Relaxed structures from a DFT study of these cases:
- the reaction ZnCl2* + N2H4(g) → ZnCl2(N2H4)* at a top Zn atom (originally bonded to 3 O) on bare wurtzite ZnO(10-10)
- the reaction ZnCl2(N2H4)* + 2 H* (on O) → Zn vacancy holding 2 H + ZnCl2(N2H4)(g) at a top Zn atom (originally bonded to 3 O) on bare wurtzite ZnO(10-10)
- the reaction Zn* + 2 HCl(g) + N2H4(g) → Zn vacancy holding 2 H + ZnCl2(N2H4)(g) at a top Zn atom (originally bonded to 3 O) on bare wurtzite ZnO(10-10)
- the etch reaction ZnO(s) + 2 HCl(g) + N2H4(g) → ZnCl2(N2H4)(g) + H2O(g) of bulk ZnO (P63mc)
- a top Zn atom (originally bonded to 3 O) carrying 2 Cl (the surface has 2 H on its O atoms) on bare wurtzite ZnO(10-10)
- a top Zn atom (originally bonded to 3 O) carrying 2 Cl and 1 N2H4 (the surface has 2 H on its O atoms) on bare wurtzite ZnO(10-10)

They can include metastable forms and reference structures, such as a clean host or a free molecule. Learned potentials proposed many of the starting structures, and made any amorphous part.

A slab (Cl2H6N2O64Zn64), relaxed in r2SCAN+rVV10 with the first 64 atoms held:
138
Lattice="12.232 0 0 -5.4269 10.9622 0 0 0 30" pbc="T T F"
O 2.527 0.332 6
O 8.643 0.332 6
O 4.228 3.072 6
O 10.344 3.072 6
O -0.187 5.813 6
O 5.929 5.813 6
O 1.514 8.554 6
O 7.63 8.554 6
Zn 0.992 1.289 6.344
Zn 7.108 1.289 6.344
Zn 2.693 4.03 6.344
Zn 8.809 4.03 6.344
Zn -1.722 6.77 6.344
Zn 4.394 6.77 6.344
Zn -0.02 9.511 6.344
Zn 6.096 9.511 6.344
Zn 3.892 1.382 6.815
Zn 10.008 1.382 6.815
Zn -0.522 4.123 6.815
Zn 5.593 4.123 6.815
Zn 1.179 6.863 6.815
Zn 7.295 6.863 6.815
Zn -3.236 9.604 6.815
Zn 2.88 9.604 6.815
O 5.562 0.35 6.964
O 11.678 0.35 6.964
O 1.147 3.091 6.964
O 7.263 3.091 6.964
O 2.848 5.832 6.964
O 8.964 5.832 6.964
O -1.566 8.572 6.964
O 4.55 8.572 6.964
O 3.349 1.715 8.765
O 9.465 1.715 8.765
O -1.066 4.455 8.765
O 5.05 4.455 8.765
O 0.635 7.196 8.765
O 6.751 7.196 8.765
O -3.779 9.936 8.765
O 2.336 9.936 8.765
Zn 6.102 0.01 8.878
Zn 12.218 0.01 8.878
Zn 1.687 2.75 8.878
Zn 7.803 2.75 8.878
Zn 3.389 5.491 8.878
Zn 9.505 5.491 8.878
Zn -1.026 8.231 8.878
Zn 5.09 8.231 8.878
Zn 3.021 0.02 9.675
Zn 9.136 0.02 9.675
Zn 4.722 2.76 9.675
Zn 10.838 2.76 9.675
Zn 0.307 5.501 9.675
Zn 6.423 5.501 9.675
Zn 2.008 8.242 9.675
Zn 8.124 8.242 9.675
O 0.285 1.722 9.758
O 6.401 1.722 9.758
O 1.986 4.463 9.758
O 8.102 4.463 9.758
O -2.428 7.203 9.758
O 3.688 7.203 9.758
O -0.727 9.944 9.758
O 5.389 9.944 9.758
O 10.301 3.106 11.543
O 7.6 8.572 11.541
O 2.522 0.334 11.566
O 8.596 0.371 11.554
Zn 0.859 1.381 11.609
Zn 6.909 1.404 11.642
O 4.238 3.084 11.605
Zn 2.545 4.109 11.64
Zn 8.624 4.127 11.619
O -0.212 5.795 11.567
O 5.913 5.836 11.566
Zn -1.87 6.85 11.611
Zn 4.224 6.857 11.635
O 1.468 8.564 11.566
Zn -0.2 9.632 11.633
Zn 5.921 9.591 11.621
Zn 1.192 6.833 12.43
Zn 2.856 9.628 12.433
O 11.653 0.366 12.458
Zn 3.878 1.368 12.522
Zn 9.994 1.418 12.459
Zn -0.514 4.066 12.474
Zn 5.606 4.17 12.535
O 8.962 5.835 12.539
Zn 7.29 6.895 12.495
O -1.574 8.544 12.533
O 4.516 8.579 12.524
Zn -3.255 9.586 12.492
O 5.563 0.343 12.577
O 1.165 3.06 12.556
O 7.267 3.098 12.569
O 2.857 5.808 12.561
Zn -0.012 0.102 14.31
O -1.09 4.418 14.339
Zn 9.477 5.401 14.344
O 0.583 7.2 14.335
O 6.789 7.213 14.338
O -3.793 9.949 14.316
O 3.334 1.709 14.427
O 9.512 1.675 14.362
Zn 7.806 2.638 14.441
Zn 5.046 8.153 14.424
Zn -0.984 8.381 14.385
O 2.357 9.966 14.371
Zn 6.086 0.046 14.535
Zn 1.638 2.735 14.502
O 5.131 4.524 14.463
Zn 3.384 5.462 14.522
Zn 2.13 8.153 14.937
Zn 3.988 10.819 14.935
Zn 4.868 2.701 14.991
Zn 0.433 5.383 14.958
O 1.979 4.437 15.312
O 8.078 4.424 15.3
O 3.658 7.193 15.282
O 5.56 9.854 15.254
O -0.721 9.973 15.338
Zn -2.359 10.904 15.288
O 0.261 1.687 15.368
O 6.41 1.738 15.355
Zn 6.466 5.595 15.447
Zn -1.339 2.717 15.461
Zn 7.621 8.555 15.463
Cl -2.419 7.183 15.827
H 8.639 4.124 16.117
H 1.05 0.673 16.521
O 9.848 3.527 16.824
N 1.77 0.037 16.957
N -4.262 9.697 17.194
Cl 6.542 6.77 17.365
H 9.699 3.053 17.643
H 7.082 9.791 17.683
H 2.052 0.45 17.843
H -3.637 9.15 17.779

A slab (Cl2H6N2O64Zn64), relaxed in r2SCAN+rVV10 with the first 64 atoms held:
138
Lattice="12.232 0 0 -5.4269 10.9622 0 0 0 30" pbc="T T F"
O 2.527 0.332 6
O 8.643 0.332 6
O 4.228 3.072 6
O 10.344 3.072 6
O -0.187 5.813 6
O 5.929 5.813 6
O 1.514 8.554 6
O 7.63 8.554 6
Zn 0.992 1.289 6.344
Zn 7.108 1.289 6.344
Zn 2.693 4.03 6.344
Zn 8.809 4.03 6.344
Zn -1.722 6.77 6.344
Zn 4.394 6.77 6.344
Zn -0.02 9.511 6.344
Zn 6.096 9.511 6.344
Zn 3.892 1.382 6.815
Zn 10.008 1.382 6.815
Zn -0.522 4.123 6.815
Zn 5.593 4.123 6.815
Zn 1.179 6.863 6.815
Zn 7.295 6.863 6.815
Zn -3.236 9.604 6.815
Zn 2.88 9.604 6.815
O 5.562 0.35 6.964
O 11.678 0.35 6.964
O 1.147 3.091 6.964
O 7.263 3.091 6.964
O 2.848 5.832 6.964
O 8.964 5.832 6.964
O -1.566 8.572 6.964
O 4.55 8.572 6.964
O 3.349 1.715 8.765
O 9.465 1.715 8.765
O -1.066 4.455 8.765
O 5.05 4.455 8.765
O 0.635 7.196 8.765
O 6.751 7.196 8.765
O -3.779 9.936 8.765
O 2.336 9.936 8.765
Zn 6.102 0.01 8.878
Zn 12.218 0.01 8.878
Zn 1.687 2.75 8.878
Zn 7.803 2.75 8.878
Zn 3.389 5.491 8.878
Zn 9.505 5.491 8.878
Zn -1.026 8.231 8.878
Zn 5.09 8.231 8.878
Zn 3.021 0.02 9.675
Zn 9.136 0.02 9.675
Zn 4.722 2.76 9.675
Zn 10.838 2.76 9.675
Zn 0.307 5.501 9.675
Zn 6.423 5.501 9.675
Zn 2.008 8.242 9.675
Zn 8.124 8.242 9.675
O 0.285 1.722 9.758
O 6.401 1.722 9.758
O 1.986 4.463 9.758
O 8.102 4.463 9.758
O -2.428 7.203 9.758
O 3.688 7.203 9.758
O -0.727 9.944 9.758
O 5.389 9.944 9.758
O 10.301 3.106 11.543
O 7.599 8.571 11.541
O 2.522 0.335 11.565
O 8.597 0.371 11.554
Zn 0.858 1.381 11.609
Zn 6.909 1.404 11.642
O 4.236 3.084 11.605
Zn 2.544 4.109 11.641
Zn 8.623 4.127 11.618
O -0.212 5.795 11.567
O 5.912 5.836 11.566
Zn -1.87 6.85 11.611
Zn 4.224 6.858 11.636
O 1.468 8.564 11.566
Zn -0.199 9.633 11.633
Zn 5.92 9.592 11.623
Zn 1.193 6.834 12.43
Zn 2.857 9.627 12.434
O 11.654 0.367 12.46
Zn 3.876 1.369 12.523
Zn 9.994 1.418 12.46
Zn -0.513 4.065 12.472
Zn 5.605 4.17 12.535
O 8.962 5.836 12.538
Zn 7.288 6.894 12.494
O -1.573 8.544 12.533
O 4.517 8.578 12.527
Zn -3.253 9.587 12.486
O 5.562 0.344 12.577
O 1.166 3.059 12.556
O 7.266 3.099 12.568
O 2.857 5.808 12.561
Zn -0.015 0.096 14.314
O -1.088 4.418 14.338
Zn 9.477 5.396 14.34
O 0.583 7.201 14.335
O 6.787 7.211 14.338
O -3.792 9.949 14.31
O 3.332 1.706 14.428
O 9.509 1.68 14.361
Zn 7.802 2.64 14.44
Zn 5.048 8.16 14.431
Zn -0.981 8.385 14.384
O 2.352 9.966 14.369
Zn 6.084 0.047 14.535
Zn 1.636 2.733 14.503
O 5.13 4.524 14.463
Zn 3.385 5.464 14.523
Zn 2.132 8.153 14.937
Zn 3.978 10.825 14.934
Zn 4.864 2.701 14.991
Zn 0.436 5.383 14.957
O 1.981 4.437 15.31
O 8.079 4.425 15.3
O 3.659 7.194 15.285
O 5.548 9.863 15.256
O -0.723 9.974 15.342
Zn -2.362 10.902 15.29
O 0.261 1.684 15.369
O 6.407 1.74 15.355
Zn 6.465 5.593 15.449
Zn 7.652 8.535 15.45
Zn -1.339 2.715 15.46
Cl -2.416 7.18 15.824
H 8.641 4.125 16.115
H 1.04 0.662 16.518
O 9.851 3.532 16.823
N 1.755 0.02 16.956
N -4.28 9.68 17.178
Cl 6.547 6.755 17.372
H 9.7 3.06 17.643
H 7.047 9.77 17.638
H 2.027 0.426 17.847
H -3.672 9.134 17.782

A slab (Cl2H6N2O64Zn64), relaxed in r2SCAN+rVV10 with the first 64 atoms held:
138
Lattice="12.232 0 0 -5.4269 10.9622 0 0 0 30" pbc="T T F"
O 2.527 0.332 6
O 8.643 0.332 6
O 4.228 3.072 6
O 10.344 3.072 6
O -0.187 5.813 6
O 5.929 5.813 6
O 1.514 8.554 6
O 7.63 8.554 6
Zn 0.992 1.289 6.344
Zn 7.108 1.289 6.344
Zn 2.693 4.03 6.344
Zn 8.809 4.03 6.344
Zn -1.722 6.77 6.344
Zn 4.394 6.77 6.344
Zn -0.02 9.511 6.344
Zn 6.096 9.511 6.344
Zn 3.892 1.382 6.815
Zn 10.008 1.382 6.815
Zn -0.522 4.123 6.815
Zn 5.593 4.123 6.815
Zn 1.179 6.863 6.815
Zn 7.295 6.863 6.815
Zn -3.236 9.604 6.815
Zn 2.88 9.604 6.815
O 5.562 0.35 6.964
O 11.678 0.35 6.964
O 1.147 3.091 6.964
O 7.263 3.091 6.964
O 2.848 5.832 6.964
O 8.964 5.832 6.964
O -1.566 8.572 6.964
O 4.55 8.572 6.964
O 3.349 1.715 8.765
O 9.465 1.715 8.765
O -1.066 4.455 8.765
O 5.05 4.455 8.765
O 0.635 7.196 8.765
O 6.751 7.196 8.765
O -3.779 9.936 8.765
O 2.336 9.936 8.765
Zn 6.102 0.01 8.878
Zn 12.218 0.01 8.878
Zn 1.687 2.75 8.878
Zn 7.803 2.75 8.878
Zn 3.389 5.491 8.878
Zn 9.505 5.491 8.878
Zn -1.026 8.231 8.878
Zn 5.09 8.231 8.878
Zn 3.021 0.02 9.675
Zn 9.136 0.02 9.675
Zn 4.722 2.76 9.675
Zn 10.838 2.76 9.675
Zn 0.307 5.501 9.675
Zn 6.423 5.501 9.675
Zn 2.008 8.242 9.675
Zn 8.124 8.242 9.675
O 0.285 1.722 9.758
O 6.401 1.722 9.758
O 1.986 4.463 9.758
O 8.102 4.463 9.758
O -2.428 7.203 9.758
O 3.688 7.203 9.758
O -0.727 9.944 9.758
O 5.389 9.944 9.758
O 10.301 3.106 11.543
O 7.6 8.573 11.541
O 2.523 0.333 11.567
O 8.597 0.372 11.554
Zn 0.86 1.381 11.608
Zn 6.909 1.405 11.642
O 4.238 3.085 11.605
Zn 2.545 4.108 11.64
Zn 8.623 4.128 11.619
O -0.213 5.794 11.567
O 5.914 5.836 11.567
Zn -1.87 6.851 11.611
Zn 4.224 6.855 11.633
O 1.466 8.564 11.566
Zn -0.202 9.633 11.634
Zn 5.922 9.593 11.622
Zn 1.192 6.833 12.43
Zn 2.853 9.629 12.432
O 11.654 0.368 12.458
Zn 3.879 1.369 12.522
Zn 9.994 1.418 12.46
Zn -0.514 4.065 12.473
Zn 5.607 4.17 12.537
O 8.963 5.835 12.538
Zn 7.291 6.896 12.495
O -1.575 8.545 12.533
O 4.513 8.579 12.518
Zn -3.256 9.586 12.493
O 5.565 0.343 12.577
O 1.165 3.059 12.557
O 7.268 3.098 12.571
O 2.856 5.807 12.56
Zn -0.006 0.109 14.308
O -1.091 4.417 14.338
Zn 9.477 5.401 14.344
O 0.578 7.2 14.332
O 6.784 7.214 14.336
O -3.792 9.951 14.318
O 3.336 1.711 14.426
O 9.515 1.67 14.365
Zn 7.81 2.634 14.442
Zn 5.037 8.146 14.412
Zn -0.99 8.381 14.387
O 2.362 9.967 14.372
Zn 6.09 0.046 14.536
Zn 1.639 2.735 14.504
O 5.131 4.527 14.464
Zn 3.383 5.461 14.522
Zn 2.123 8.154 14.936
Zn 3.997 10.812 14.934
Zn 4.871 2.703 14.99
Zn 0.431 5.384 14.958
O 5.572 9.844 15.245
O 1.977 4.439 15.312
O 8.079 4.422 15.301
O 3.651 7.194 15.28
O -0.717 9.972 15.339
Zn -2.354 10.904 15.283
O 0.264 1.688 15.372
O 6.411 1.739 15.356
Zn 6.471 5.598 15.444
Zn -1.338 2.716 15.463
Zn 7.584 8.573 15.469
Cl -2.42 7.181 15.823
H 8.64 4.125 16.117
H 1.056 0.667 16.527
O 9.851 3.526 16.828
N 1.782 0.038 16.961
N -4.233 9.694 17.2
Cl 6.55 6.781 17.36
H 9.694 3.04 17.639
H -3.575 9.136 17.738
H 7.138 9.77 17.739
H 2.067 0.455 17.844
